Relaxed structures: Fm-3m Ag(100) on C2/m Sc2Si2O7(010)

11 cells of Ag(100) on 3 of Sc2Si2O7(010), with [013] along [100]; the film is strained by +1.5% and −4.1% in the plane and +1.8% along its normal. The learned potential PET-MAD placed the film on the substrate, for up to three pairs of terminations. DFT then relaxed up to 6 Å on each side of the interface, with the rest of the substrate held and the rest of the film rigid, and the same atoms of each slab alone.

The interface (Ag66O105Sc30Si30), relaxed in r2SCAN+rVV10:
231
Lattice="-1.4331 6.3531 0 -14.043 0 0 0 0 46.08" pbc="T T F"
O -13.329 1.758 6.76
O -8.648 1.758 6.76
O -3.967 1.758 6.76
Sc -10.079 3.176 6.841
Sc -5.398 3.176 6.841
Sc -0.717 3.176 6.841
O -11.512 4.596 6.758
O -6.831 4.596 6.758
O -2.15 4.596 6.758
O -11.703 0 7.948
O -7.022 0 7.948
O -2.341 0 7.948
Si -12.485 1.4 8.087
Si -7.804 1.4 8.087
Si -3.123 1.4 8.087
Si -12.352 4.953 8.086
Si -7.671 4.953 8.086
Si -2.99 4.953 8.086
O -11.201 2.424 8.288
O -6.52 2.424 8.288
O -1.839 2.424 8.288
O -13.639 3.931 8.289
O -8.958 3.931 8.289
O -4.277 3.931 8.289
O -13.39 1.441 9.46
O -8.709 1.441 9.46
O -4.028 1.441 9.46
O -11.448 4.913 9.46
O -6.767 4.913 9.46
O -2.086 4.913 9.46
Sc -10.079 3.177 9.867
Sc -5.398 3.177 9.867
Sc -0.717 3.177 9.867
Sc -9.362 0.001 10.797
Sc -4.681 0.001 10.797
Sc 0 0.001 10.797
O -10.728 1.674 11.113
O -6.047 1.674 11.113
O -1.366 1.674 11.113
O -14.112 4.68 11.114
O -9.431 4.68 11.114
O -4.75 4.68 11.114
O -12.888 0.674 12.44
O -8.207 0.674 12.44
O -3.526 0.674 12.44
Si -11.669 1.752 12.44
Si -6.988 1.752 12.44
Si -2.307 1.752 12.44
O -12.419 3.177 12.44
O -7.738 3.177 12.44
O -3.057 3.177 12.44
Si -13.169 4.601 12.44
Si -8.488 4.601 12.44
Si -3.807 4.601 12.44
O -11.95 5.679 12.44
O -7.269 5.679 12.44
O -2.588 5.679 12.44
O -10.74 1.675 13.781
O -6.059 1.675 13.781
O -1.378 1.675 13.781
O -14.098 4.678 13.781
O -9.417 4.678 13.781
O -4.736 4.678 13.781
Sc -9.362 0 14.06
Sc -4.681 0 14.06
Sc 0 0 14.06
Sc -10.079 3.177 15.069
Sc -5.397 3.177 15.069
Sc -0.717 3.177 15.069
O -13.381 1.502 15.348
O -8.7 1.502 15.348
O -4.019 1.502 15.348
O -11.457 4.851 15.348
O -6.776 4.851 15.348
O -2.095 4.851 15.348
O -11.703 0 16.689
O -7.021 0 16.689
O -2.341 0 16.689
Si -12.452 1.424 16.689
Si -7.771 1.424 16.689
Si -3.09 1.424 16.689
O -11.234 2.503 16.689
O -6.553 2.503 16.689
O -1.872 2.503 16.689
O -13.604 3.85 16.689
O -8.923 3.85 16.689
O -4.242 3.85 16.689
Si -12.386 4.929 16.689
Si -7.705 4.929 16.689
Si -3.024 4.929 16.689
O -13.381 1.502 18.029
O -8.7 1.502 18.029
O -4.019 1.502 18.029
O -11.457 4.851 18.029
O -6.776 4.851 18.029
O -2.095 4.851 18.029
Sc -10.079 3.177 18.308
Sc -5.397 3.177 18.308
Sc -0.717 3.177 18.308
Sc -9.362 0 19.317
Sc -4.681 0 19.317
Sc 0 0 19.317
O -10.74 1.675 19.596
O -6.059 1.675 19.596
O -1.378 1.675 19.596
O -14.098 4.678 19.596
O -9.417 4.678 19.596
O -4.736 4.678 19.596
O -12.888 0.674 20.937
O -8.207 0.674 20.937
O -3.526 0.674 20.937
Si -11.669 1.752 20.937
Si -6.988 1.752 20.937
Si -2.307 1.752 20.937
O -12.419 3.177 20.937
O -7.738 3.177 20.937
O -3.057 3.177 20.937
Si -13.169 4.601 20.937
Si -8.488 4.601 20.937
Si -3.807 4.601 20.937
O -11.95 5.679 20.937
O -7.269 5.679 20.937
O -2.588 5.679 20.937
O -10.73 1.675 22.268
O -6.052 1.672 22.269
O -1.372 1.669 22.268
O -14.104 4.684 22.268
O -9.423 4.681 22.269
O -4.746 4.678 22.268
Sc -9.361 0 22.571
Sc 0 0 22.568
Sc -6.115 6.352 22.571
Sc -10.069 3.175 23.523
Sc -5.404 3.177 23.525
Sc -0.716 3.176 23.511
O -13.388 1.467 23.88
O -8.709 1.466 23.891
O -4.044 1.461 23.902
O -11.431 4.89 23.9
O -6.763 4.886 23.894
O -2.088 4.885 23.879
O -6.542 2.449 25.129
O -1.852 2.448 25.102
O -11.212 2.451 25.112
O -13.623 3.904 25.102
O -8.932 3.903 25.128
O -4.262 3.901 25.115
Si -12.475 1.403 25.24
Si -12.36 4.947 25.249
Si -2.999 4.949 25.241
O -11.699 0 25.323
O -7.02 -0.001 25.334
Si -7.805 1.398 25.259
Si -3.115 1.404 25.252
Si -7.67 4.953 25.26
O -3.776 6.352 25.325
O -13.349 1.666 26.576
O -8.683 1.652 26.597
O -3.952 1.683 26.613
Sc -10.077 3.177 26.601
Sc -5.397 3.174 26.603
Sc -0.716 3.175 26.582
O -11.52 4.669 26.608
O -6.795 4.696 26.6
O -2.121 4.686 26.575
Ag -8.959 0.34 28.779
Ag -12.911 0.908 28.834
Ag -2.483 5.475 28.833
Ag -6.436 6.043 28.777
Ag -2.827 1.48 28.868
Ag -12.571 4.901 28.863
Ag -8.623 4.346 29.049
Ag -6.772 2.031 29.069
Ag -10.763 2.6 29.245
Ag -4.632 3.781 29.233
Ag -14.72 3.19 29.302
Ag -6.979 0.01 31.007
Ag -10.929 0.534 31.012
Ag -0.855 1.093 31.02
Ag -4.794 1.676 31.05
Ag -10.598 4.706 31.045
Ag -14.541 5.288 31.018
Ag -4.466 5.844 31.011
Ag -8.749 2.283 31.103
Ag -6.645 4.098 31.098
Ag -12.73 2.893 31.153
Ag -2.667 3.49 31.151
Ag -8.957 0.3 33.146
Ag -12.917 0.874 33.145
Ag -2.831 1.45 33.147
Ag -6.783 2.026 33.137
Ag -10.746 2.605 33.134
Ag -14.719 3.19 33.138
Ag -4.649 3.775 33.134
Ag -8.61 4.353 33.137
Ag -12.562 4.93 33.146
Ag -2.477 5.506 33.145
Ag -6.436 6.079 33.146
Ag -6.981 0.013 35.227
Ag -10.941 0.591 35.227
Ag -0.858 1.168 35.227
Ag -4.818 1.746 35.227
Ag -8.778 2.323 35.227
Ag -12.738 2.901 35.227
Ag -2.656 3.478 35.227
Ag -6.616 4.056 35.227
Ag -10.576 4.634 35.227
Ag -14.536 5.211 35.227
Ag -4.453 5.789 35.227
Ag -8.969 0.296 37.309
Ag -12.929 0.873 37.309
Ag -2.846 1.451 37.309
Ag -6.806 2.029 37.309
Ag -10.766 2.606 37.309
Ag -14.727 3.184 37.309
Ag -4.644 3.761 37.309
Ag -8.604 4.339 37.309
Ag -12.564 4.916 37.309
Ag -2.481 5.494 37.309
Ag -6.442 6.072 37.309
Ag -6.99 0.008 39.355
Ag -10.95 0.586 39.355
Ag -0.867 1.163 39.355
Ag -4.827 1.741 39.355
Ag -8.787 2.319 39.355
Ag -12.748 2.896 39.355
Ag -2.665 3.474 39.355
Ag -6.625 4.051 39.355
Ag -10.585 4.629 39.355
Ag -14.545 5.206 39.355
Ag -4.463 5.784 39.355

The strained slab of Fm-3m Ag(100) alone (Ag66), relaxed in r2SCAN+rVV10:
66
Lattice="-1.4331 6.3531 0 -14.043 0 0 0 0 24" pbc="T T F"
Ag -8.956 0.3 6.831
Ag -12.916 0.877 6.831
Ag -2.833 1.455 6.831
Ag -6.793 2.032 6.831
Ag -10.753 2.61 6.831
Ag -14.713 3.188 6.831
Ag -4.631 3.765 6.831
Ag -8.591 4.343 6.831
Ag -12.551 4.92 6.831
Ag -2.468 5.498 6.831
Ag -6.428 6.075 6.831
Ag -6.974 0.01 8.877
Ag -10.934 0.588 8.877
Ag -0.852 1.165 8.877
Ag -4.812 1.743 8.877
Ag -8.772 2.321 8.877
Ag -12.732 2.898 8.877
Ag -2.649 3.476 8.877
Ag -6.61 4.053 8.877
Ag -10.57 4.631 8.877
Ag -14.53 5.208 8.877
Ag -4.447 5.786 8.877
Ag -8.952 0.299 10.959
Ag -12.912 0.877 10.959
Ag -2.829 1.455 10.959
Ag -6.789 2.032 10.959
Ag -10.75 2.61 10.959
Ag -14.71 3.187 10.959
Ag -4.627 3.765 10.959
Ag -8.587 4.342 10.959
Ag -12.547 4.92 10.959
Ag -2.465 5.497 10.959
Ag -6.425 6.075 10.959
Ag -6.969 0.012 13.04
Ag -10.929 0.59 13.04
Ag -0.846 1.167 13.04
Ag -4.806 1.745 13.04
Ag -8.767 2.322 13.04
Ag -12.727 2.9 13.04
Ag -2.644 3.477 13.04
Ag -6.604 4.055 13.04
Ag -10.564 4.633 13.04
Ag -14.524 5.21 13.04
Ag -4.442 5.788 13.04
Ag -8.957 0.295 15.123
Ag -12.917 0.872 15.123
Ag -2.834 1.45 15.123
Ag -6.795 2.028 15.123
Ag -10.755 2.605 15.123
Ag -14.715 3.183 15.123
Ag -4.632 3.76 15.123
Ag -8.592 4.338 15.123
Ag -12.553 4.915 15.123
Ag -2.47 5.493 15.123
Ag -6.43 6.071 15.123
Ag -6.978 0.007 17.169
Ag -10.938 0.585 17.169
Ag -0.855 1.163 17.169
Ag -4.816 1.74 17.169
Ag -8.776 2.318 17.169
Ag -12.736 2.895 17.169
Ag -2.653 3.473 17.169
Ag -6.613 4.05 17.169
Ag -10.573 4.628 17.169
Ag -14.534 5.205 17.169
Ag -4.451 5.783 17.169
